Relaxed surfaces of GaAgV2O7 (C2)

Miller indices refer to the conventional cell with roughly a = 7.1 Å, b = 8.3 Å, c = 4.8 Å, beta = 102.5°. A slab's termination, or an adsorbate's site, needn't be the most stable one. Unless it was free, the lattice is the bulk crystal's, which may come from another functional.

A (101) slab (5 Ag, 5 Ga, 35 O and 10 V atoms), relaxed in r2SCAN with the first 27 atoms held:
55
Lattice="8.2095 0 0 0 9.5275 0 0 0 25.8523" pbc="T T F"
O 2.709 1.949 11.122
Ga 2.534 0 11.164
Ag 5.841 0 11.164
O 3.109 4.764 11.164
O 2.709 7.579 11.206
O 8.076 6.296 11.525
O 5.276 6.525 11.517
V 3.802 3.173 11.599
V 7.907 3.23 12.491
O 3.971 0.106 12.566
O 1.171 9.406 12.573
O 7.213 1.639 12.926
Ag 1.736 6.403 12.926
Ga 6.639 6.403 12.926
O 6.814 8.351 12.884
O 6.814 4.454 12.968
O 3.971 3.171 13.286
O 1.171 3.4 13.279
V 7.907 0.048 13.361
V 3.802 0.105 14.253
O 5.276 6.281 14.335
O 8.076 6.509 14.328
O 2.709 5.226 14.646
O 2.709 1.329 14.73
Ga 2.534 3.278 14.688
Ag 5.841 3.278 14.688
O 3.109 8.042 14.688
O 0.135 9.36 7.372
V 8.055 0.016 8.909
O 6.991 1.462 9.127
O 0.845 6.198 9.058
O 4.096 6.491 9.08
O 6.701 4.939 9.314
Ag 1.658 4.162 9.435
O 7.125 8.088 9.541
O 1.362 0.121 9.727
Ga 6.734 3.169 9.697
V 7.65 6.367 9.85
V 3.836 6.386 10.646
O 5.288 2.873 10.842
O 0.037 3.222 10.823
O 0.037 0.056 15.029
O 5.288 0.405 15.01
V 3.836 6.42 15.206
V 7.65 6.438 16.002
O 1.362 3.156 16.125
Ga 6.734 0.109 16.155
O 7.125 4.717 16.311
Ag 1.658 8.643 16.417
O 6.701 7.866 16.539
O 6.991 1.816 16.726
O 4.096 6.314 16.773
O 0.845 6.607 16.794
V 8.055 3.262 16.943
O 0.135 3.445 18.48

A (101) slab (5 Ag, 5 Ga, 35 O and 10 V atoms), relaxed in r2SCAN with the first 30 atoms held:
55
Lattice="8.2095 0 0 0 9.5275 0 0 0 25.8523" pbc="T T F"
O 0.135 9.36 6.122
V 8.055 0.016 7.659
O 0.845 6.198 7.808
O 4.096 6.491 7.83
O 6.991 1.462 7.877
O 6.701 4.939 8.064
Ag 1.658 4.162 8.185
O 7.125 8.088 8.291
Ga 6.734 3.169 8.447
O 1.362 0.121 8.477
V 7.65 6.367 8.6
V 3.836 6.386 9.396
O 5.288 2.873 9.592
O 0.037 3.222 9.573
Ga 2.534 0 9.914
Ag 5.841 0 9.914
O 2.709 1.949 9.872
O 3.109 4.764 9.914
O 2.709 7.579 9.956
V 3.802 3.173 10.349
O 8.076 6.296 10.275
O 5.276 6.525 10.267
V 7.907 3.23 11.241
O 3.971 0.106 11.316
O 1.171 9.406 11.323
O 6.814 8.351 11.634
O 7.213 1.639 11.676
O 6.814 4.454 11.718
Ag 1.736 6.403 11.676
Ga 6.639 6.403 11.676
O 3.979 3.161 12.038
O 1.176 3.436 11.968
V 7.921 0.042 12.084
V 3.816 0.186 13.02
O 5.359 6.292 13.133
O 8.005 6.488 13.154
Ga 2.343 3.278 13.409
O 2.817 5.101 13.468
O 2.786 1.419 13.553
Ag 5.535 3.71 13.594
O 3.209 8.143 13.58
O 5.327 0.441 13.722
O 0.026 0.053 13.766
V 3.864 6.421 13.954
O 1.108 3.141 14.776
V 7.516 6.38 14.807
Ga 6.727 0.104 14.91
O 6.91 4.667 15.12
Ag 1.534 8.398 15.099
O 6.659 7.863 15.315
O 4.126 6.313 15.512
O 0.694 6.438 15.647
O 6.96 1.703 15.702
V 7.905 3.222 15.748
O 0.116 3.501 17.24

A (101) slab with OH added as an adsorbate (5 Ag, 5 Ga, 1 H, 36 O and 10 V atoms, net moment 1 μB), relaxed in r2SCAN with the first 30 atoms held:
57
Lattice="8.2095 0 0 0 9.5275 0 0 0 25.8523" pbc="T T F"
O 0.135 9.36 6.122
V 8.055 0.016 7.659
O 0.845 6.198 7.808
O 4.096 6.491 7.83
O 6.991 1.462 7.877
O 6.701 4.939 8.064
Ag 1.658 4.162 8.185
O 7.125 8.088 8.291
Ga 6.734 3.169 8.447
O 1.362 0.121 8.477
V 7.65 6.367 8.6
V 3.836 6.386 9.396
O 5.288 2.873 9.592
O 0.037 3.222 9.573
Ga 2.534 0 9.914
Ag 5.841 0 9.914
O 2.709 1.949 9.872
O 3.109 4.764 9.914
O 2.709 7.579 9.956
V 3.802 3.173 10.349
O 8.076 6.296 10.275
O 5.276 6.525 10.267
V 7.907 3.23 11.241
O 3.971 0.106 11.316
O 1.171 9.406 11.323
O 6.814 8.351 11.634
O 7.213 1.639 11.676
O 6.814 4.454 11.718
Ag 1.736 6.403 11.676
Ga 6.639 6.403 11.676
O 3.999 3.175 12.035
O 1.141 3.41 12.027
V 7.921 0.043 12.087
V 3.759 0.238 13.014
O 5.31 6.283 13.105
O 7.93 6.487 13.188
O 2.674 5.262 13.34
O 2.608 1.376 13.389
Ag 5.527 3.778 13.438
Ga 2.404 3.323 13.584
O 5.249 0.609 13.732
O 3.216 8.201 13.669
O 8.174 0.025 13.778
V 3.799 6.458 13.916
O 0.979 3.185 14.766
O 3.945 3.285 14.769
V 7.305 6.381 14.786
Ga 6.629 0.132 14.88
O 6.734 4.609 15.035
Ag 1.431 8.189 15.008
O 6.457 7.88 15.233
H 3.909 4.007 15.419
O 4.009 6.163 15.47
V 7.796 3.216 15.75
O 0.414 6.406 15.734
O 6.953 1.655 15.782
O 8.189 3.608 17.225

A (101) slab (5 Ag, 5 Ga, 35 O and 10 V atoms), relaxed in HSE06+D4 with the first 30 atoms held:
55
Lattice="8.2095 0 0 0 9.5275 0 0 0 25.8523" pbc="T T F"
O 0.135 9.36 6.122
V 8.055 0.016 7.659
O 0.845 6.198 7.808
O 4.096 6.491 7.83
O 6.991 1.462 7.877
O 6.701 4.939 8.064
Ag 1.658 4.162 8.185
O 7.125 8.088 8.291
Ga 6.734 3.169 8.447
O 1.362 0.121 8.477
V 7.65 6.367 8.6
V 3.836 6.386 9.396
O 5.288 2.873 9.592
O 0.037 3.222 9.573
Ga 2.534 0 9.914
Ag 5.841 0 9.914
O 2.709 1.949 9.872
O 3.109 4.764 9.914
O 2.709 7.579 9.956
V 3.802 3.173 10.349
O 8.076 6.296 10.275
O 5.276 6.525 10.267
V 7.907 3.23 11.241
O 3.971 0.106 11.316
O 1.171 9.406 11.323
O 6.814 8.351 11.634
O 7.213 1.639 11.676
O 6.814 4.454 11.718
Ag 1.736 6.403 11.676
Ga 6.639 6.403 11.676
O 3.966 3.157 12.012
O 1.146 3.416 11.984
V 7.921 0.038 12.052
V 3.803 0.134 13.001
O 5.315 6.299 13.083
O 7.997 6.515 13.14
Ga 2.37 3.251 13.383
O 2.806 1.378 13.534
O 2.854 5.058 13.493
O 3.175 8.108 13.539
Ag 5.597 3.77 13.637
O 0.017 0.058 13.713
O 5.289 0.358 13.719
V 3.861 6.407 13.938
O 1.181 3.106 14.789
V 7.663 6.461 14.807
Ga 6.732 0.121 14.863
O 7.099 4.759 15.16
Ag 1.654 8.75 15.221
O 6.752 7.89 15.322
O 4.172 6.331 15.471
O 0.88 6.628 15.519
O 6.959 1.774 15.559
V 7.973 3.234 15.72
O 0.169 3.398 17.217

A (101) slab with OH added as an adsorbate (5 Ag, 5 Ga, 1 H, 36 O and 10 V atoms, net moment 1 μB), relaxed in HSE06+D4 with the first 30 atoms held:
57
Lattice="8.2095 0 0 0 9.5275 0 0 0 25.8523" pbc="T T F"
O 0.135 9.36 6.122
V 8.055 0.016 7.659
O 0.845 6.198 7.808
O 4.096 6.491 7.83
O 6.991 1.462 7.877
O 6.701 4.939 8.064
Ag 1.658 4.162 8.185
O 7.125 8.088 8.291
Ga 6.734 3.169 8.447
O 1.362 0.121 8.477
V 7.65 6.367 8.6
V 3.836 6.386 9.396
O 5.288 2.873 9.592
O 0.037 3.222 9.573
Ga 2.534 0 9.914
Ag 5.841 0 9.914
O 2.709 1.949 9.872
O 3.109 4.764 9.914
O 2.709 7.579 9.956
V 3.802 3.173 10.349
O 8.076 6.296 10.275
O 5.276 6.525 10.267
V 7.907 3.23 11.241
O 3.971 0.106 11.316
O 1.171 9.406 11.323
O 6.814 8.351 11.634
O 7.213 1.639 11.676
O 6.814 4.454 11.718
Ag 1.736 6.403 11.676
Ga 6.639 6.403 11.676
O 4.009 3.18 12.009
O 1.116 3.394 12.024
V 7.92 0.038 12.058
V 3.736 0.194 12.994
O 5.267 6.303 13.058
O 7.921 6.492 13.178
O 2.686 5.23 13.331
O 2.637 1.36 13.375
Ag 5.537 3.803 13.407
Ga 2.424 3.31 13.581
O 3.15 8.167 13.612
O 8.162 0.016 13.73
O 5.206 0.506 13.734
V 3.779 6.452 13.875
O 3.996 3.278 14.728
Ga 6.627 0.1 14.841
O 1.005 3.153 14.758
V 7.388 6.378 14.779
O 6.795 4.611 14.984
O 6.536 7.853 15.244
Ag 1.474 8.398 15.155
H 3.959 3.973 15.4
O 4.011 6.199 15.415
O 6.958 1.653 15.692
V 7.811 3.195 15.699
O 0.517 6.425 15.655
O 8.178 3.561 17.171
